Relaxed point defects in ZnGaAsS (R3m)

Each is one defect in a periodic cell, named by the atoms that it adds and removes. Nearby atoms may have rearranged, and its site needn't be the most stable one. Unless it was free, the lattice is the bulk crystal's, which may come from another functional.

Li in place of one Ga atom (As12Ga11LiS12Zn12, charge -2), loosely relaxed in r2SCAN:
48
Lattice="-7.8437 2.2643 -6.3875 -1.9609 -7.925 -6.3875 -9.8046 1.1321 6.3875" pbc="T T T"
Ga -9.811 -3.415 -9.641
As -7.812 -4.515 -8.857
As -11.788 -4.523 -8.839
Zn -15.634 -4.526 -6.443
Zn -11.739 -4.539 -6.405
Zn -7.86 -4.542 -6.427
Zn -3.92 -4.532 -6.379
Zn -9.807 -1.155 -6.371
Zn -13.694 -1.116 -6.364
Zn -5.884 -1.131 -6.381
S -9.796 -5.658 -5.777
S -13.714 -5.658 -5.565
S -5.893 -5.652 -5.591
S -11.755 -2.28 -5.561
S -7.839 -2.284 -5.591
S -15.658 -2.25 -5.587
S -9.826 1.117 -5.577
Li -9.871 -5.703 -3.547
Ga -15.643 -2.245 -3.251
Ga -5.899 1.129 -3.255
Ga -13.693 -5.712 -3.18
Ga -5.944 -5.691 -3.207
Ga -11.668 -2.312 -3.161
Ga -7.897 -2.31 -3.205
Ga -3.926 -2.271 -3.215
Ga -9.826 1.117 -3.213
Ga -13.716 1.234 -3.161
As -7.848 -0.029 -2.453
As -7.964 -6.678 -2.445
As -9.763 -3.564 -2.443
As -13.705 -3.407 -2.419
As -5.878 -3.398 -2.415
As -1.963 -3.422 -2.418
As -15.683 0.014 -2.421
As -11.785 -0.015 -2.413
As -3.942 0.005 -2.419
Zn -9.78 -3.359 -0.053
Zn -11.731 0.016 0.014
Zn -7.837 0.025 -0.019
Zn -3.94 0.004 0.016
S -11.759 -4.529 0.794
S -13.716 -1.128 0.815
S -9.792 -1.127 0.823
S -5.888 -1.119 0.827
S -15.682 2.265 0.794
Ga -9.828 -1.082 3.207
As -9.74 1.166 3.959
Zn -9.829 1.113 6.344

Li in place of one Ga atom (As12Ga11LiS12Zn12), loosely relaxed in r2SCAN:
48
Lattice="-7.8437 2.2643 -6.3875 -1.9609 -7.925 -6.3875 -9.8046 1.1321 6.3875" pbc="T T T"
Zn -9.796 -5.647 -12.699
Ga -9.807 -3.352 -9.63
As -7.843 -4.526 -8.873
As -11.833 -4.47 -8.841
Zn -7.889 -4.553 -6.46
Zn -15.67 -4.532 -6.407
Zn -11.768 -4.497 -6.42
Zn -3.947 -4.531 -6.368
Zn -5.906 -1.141 -6.371
Zn -13.71 -1.114 -6.348
Zn -9.813 -1.123 -6.346
S -9.842 -5.678 -5.872
S -5.934 -5.651 -5.616
S -13.721 -5.645 -5.576
S -15.676 -2.25 -5.603
S -11.761 -2.254 -5.567
S -7.867 -2.309 -5.617
S -9.797 1.142 -5.567
Li -9.734 -5.624 -3.683
Ga -5.98 -5.671 -3.268
Ga -15.679 -2.251 -3.282
Ga -7.899 -2.35 -3.274
Ga -3.911 -2.249 -3.259
Ga -5.858 1.114 -3.25
Ga -13.643 -5.61 -3.239
Ga -11.696 -2.253 -3.189
Ga -13.684 1.198 -3.19
Ga -9.764 1.161 -3.202
As -7.837 -0.09 -2.46
As -8.031 -6.741 -2.416
As -9.864 -3.582 -2.416
As -13.73 -3.361 -2.41
As -5.908 -3.411 -2.408
As -1.951 -3.341 -2.399
As -15.665 -0.005 -2.413
As -11.748 0.016 -2.404
As -3.883 -0.005 -2.398
Zn -9.806 -3.373 -0.016
Zn -11.742 0.021 0.024
Zn -7.83 -0.007 -0.038
Zn -3.925 -0.001 0.043
S -11.784 -4.503 0.812
S -13.733 -1.126 0.8
S -9.795 -1.124 0.81
S -5.878 -1.122 0.819
S -15.682 2.247 0.806
Ga -9.725 -1.062 3.148
As -9.728 1.196 4.034

Li in place of one Ga atom (As12Ga11LiS12Zn12, charge -1, atomic moments summing to 0.6 μB), loosely relaxed in r2SCAN:
48
Lattice="-7.8437 2.2643 -6.3875 -1.9609 -7.925 -6.3875 -9.8046 1.1321 6.3875" pbc="T T T"
Zn -9.803 -5.664 -12.73
Ga -9.814 -3.386 -9.639
As -7.832 -4.527 -8.871
As -11.814 -4.494 -8.845
Zn -7.872 -4.551 -6.447
Zn -15.653 -4.528 -6.439
Zn -11.745 -4.518 -6.42
Zn -3.933 -4.542 -6.377
Zn -13.7 -1.119 -6.362
Zn -9.803 -1.141 -6.361
Zn -5.894 -1.145 -6.376
S -9.816 -5.671 -5.821
S -13.713 -5.652 -5.582
S -5.914 -5.655 -5.605
S -15.666 -2.256 -5.6
S -11.753 -2.267 -5.574
S -7.85 -2.303 -5.605
S -9.805 1.128 -5.573
Li -9.868 -5.706 -3.608
Ga -15.668 -2.256 -3.272
Ga -5.875 1.111 -3.252
Ga -5.975 -5.686 -3.238
Ga -13.688 -5.639 -3.23
Ga -11.677 -2.281 -3.184
Ga -7.907 -2.342 -3.239
Ga -3.923 -2.272 -3.247
Ga -9.789 1.137 -3.205
Ga -13.693 1.21 -3.182
As -7.836 -0.069 -2.46
As -8.009 -6.712 -2.443
As -9.815 -3.589 -2.442
As -13.714 -3.374 -2.418
As -5.893 -3.407 -2.417
As -1.957 -3.381 -2.412
As -15.658 -0.006 -2.417
As -11.759 -0.001 -2.414
As -3.904 -0.014 -2.413
Zn -9.784 -3.371 -0.05
Zn -11.735 0.014 0.012
Zn -7.823 0.009 -0.035
Zn -3.926 -0.001 0.026
S -11.766 -4.517 0.798
S -13.72 -1.134 0.799
S -9.788 -1.13 0.806
S -5.877 -1.124 0.815
S -15.674 2.25 0.798
Ga -9.763 -1.113 3.159
As -9.801 1.133 4.018
